Relaxed structures: In0.5625Ga0.4375As/In0.4375Al0.4375Ga0.125As0.8125Sb0.1875 on InP(001)

Each layer is strained to the substrate's lattice, and an alloy is one quasirandom cell.

Bulk In0.4375Al0.4375Ga0.125As0.8125Sb0.1875, strained in its (001) plane (7 Al, 13 As, 2 Ga, 7 In and 3 Sb atoms), relaxed in r2SCAN+rVV10:
32
Lattice="8.3226 0 0 0 8.3226 0 0 0 11.9451" pbc="T T T"
Ga 4.1 8.266 0.715
In 0.072 0.032 0.767
Al 4.147 4.189 0.795
Al 0.005 4.129 0.878
As 6.22 4.159 2.234
As 2.097 4.261 2.161
As 2.202 8.222 2.269
Sb 6.134 0.004 2.351
In 2.128 2.127 3.678
Al 2.12 6.19 3.665
Al 6.201 2.221 3.787
Al 6.218 6.106 3.755
As 0.035 6.198 5.002
As 8.26 2.119 5.14
As 4.138 6.097 5.115
As 4.227 2.229 5.245
In 0.073 8.271 6.607
In 4.111 8.295 6.578
In 0.002 4.214 6.727
Al 4.153 4.199 6.693
As 2.204 4.241 8.167
As 6.108 4.25 8.183
As 2.11 8.244 8.259
Sb 6.236 8.264 8.299
In 2.12 2.122 9.725
Al 6.087 6.117 9.746
Ga 2.195 6.2 9.651
In 6.2 2.214 9.851
Sb 0.01 6.11 11.107
As 4.126 6.197 11.231
As 0.039 2.225 11.315
As 4.114 2.096 11.425

A superlattice of the two layers (12 Al, 44 As, 14 Ga, 22 In and 4 Sb atoms), relaxed in r2SCAN:
96
Lattice="8.3226 0 0 0 8.3226 0 0 0 35.6348" pbc="T T T"
In 8.318 4.188 0.685
In 4.209 8.275 0.73
In 8.279 8.28 0.707
Ga 4.179 4.202 0.751
As 2.165 4.241 2.154
As 6.172 4.183 2.221
As 2.076 8.226 2.258
As 6.25 8.313 2.379
Ga 2.094 6.19 3.646
In 2.095 2.114 3.691
Ga 6.233 2.142 3.667
Ga 6.236 6.191 3.676
As 0.006 6.144 5.028
As 4.161 6.155 5.041
As 8.212 2.182 5.135
As 4.278 2.174 5.153
Ga 8.291 4.201 6.549
Ga 4.197 4.203 6.55
In 4.2 8.29 6.575
In 8.282 8.29 6.579
As 2.084 4.168 7.876
As 6.243 4.269 7.992
As 2.09 0.012 8.09
As 6.23 8.221 8.205
In 6.227 2.143 9.578
In 2.104 2.156 9.575
In 2.101 6.185 9.568
Ga 6.232 6.185 9.567
As 8.217 6.215 11.003
As 0.004 2.095 11.124
As 4.276 6.136 11.077
As 4.165 2.195 11.201
Ga 4.21 4.206 12.618
In 4.196 8.289 12.617
In 8.281 8.278 12.627
In 8.276 4.195 12.657
As 2.195 4.283 14.028
As 6.125 4.162 14.184
As 2.081 8.207 14.162
As 6.232 0.012 14.273
In 2.113 2.132 15.534
Ga 6.19 2.11 15.621
Ga 2.118 6.192 15.57
Ga 6.203 6.225 15.583
As 8.318 6.12 16.893
As 8.243 2.206 16.989
As 4.163 6.225 17.017
As 4.219 2.087 17.114
Al 8.285 4.194 18.435
In 0.045 8.295 18.376
Ga 4.116 8.286 18.412
Al 4.191 4.183 18.459
As 2.073 4.259 19.746
As 6.245 4.177 19.901
As 2.174 8.232 19.903
Sb 6.153 0.003 20.035
In 2.097 2.144 21.312
Al 2.113 6.181 21.29
Al 6.222 2.231 21.45
Al 6.219 6.108 21.436
As 0.044 6.194 22.67
As 8.262 2.124 22.824
As 4.122 6.095 22.773
As 4.215 2.235 22.881
In 4.107 8.302 24.241
In 0.075 8.266 24.285
In 0.004 4.218 24.411
Al 4.146 4.195 24.358
As 2.206 4.236 25.853
As 6.102 4.247 25.863
As 2.113 8.243 25.943
Sb 6.23 8.26 25.982
Ga 2.195 6.197 27.343
In 2.117 2.119 27.421
Al 6.085 6.111 27.439
In 6.2 2.214 27.548
Sb 0.011 6.101 28.815
As 4.123 6.188 28.933
As 0.041 2.225 29.027
As 4.11 2.099 29.128
In 0.069 0.027 30.426
Ga 4.098 8.261 30.36
Al 4.137 4.186 30.463
Al 0.017 4.124 30.55
As 6.218 4.154 31.894
As 2.103 4.252 31.874
As 2.209 8.209 31.928
Sb 6.122 0 32.004
In 2.152 2.09 33.378
Al 6.189 2.215 33.448
Al 6.219 6.102 33.413
Al 2.129 6.205 33.372
As 0.012 6.232 34.682
As 8.245 2.075 34.786
As 4.175 6.116 34.822
As 4.253 2.196 34.965
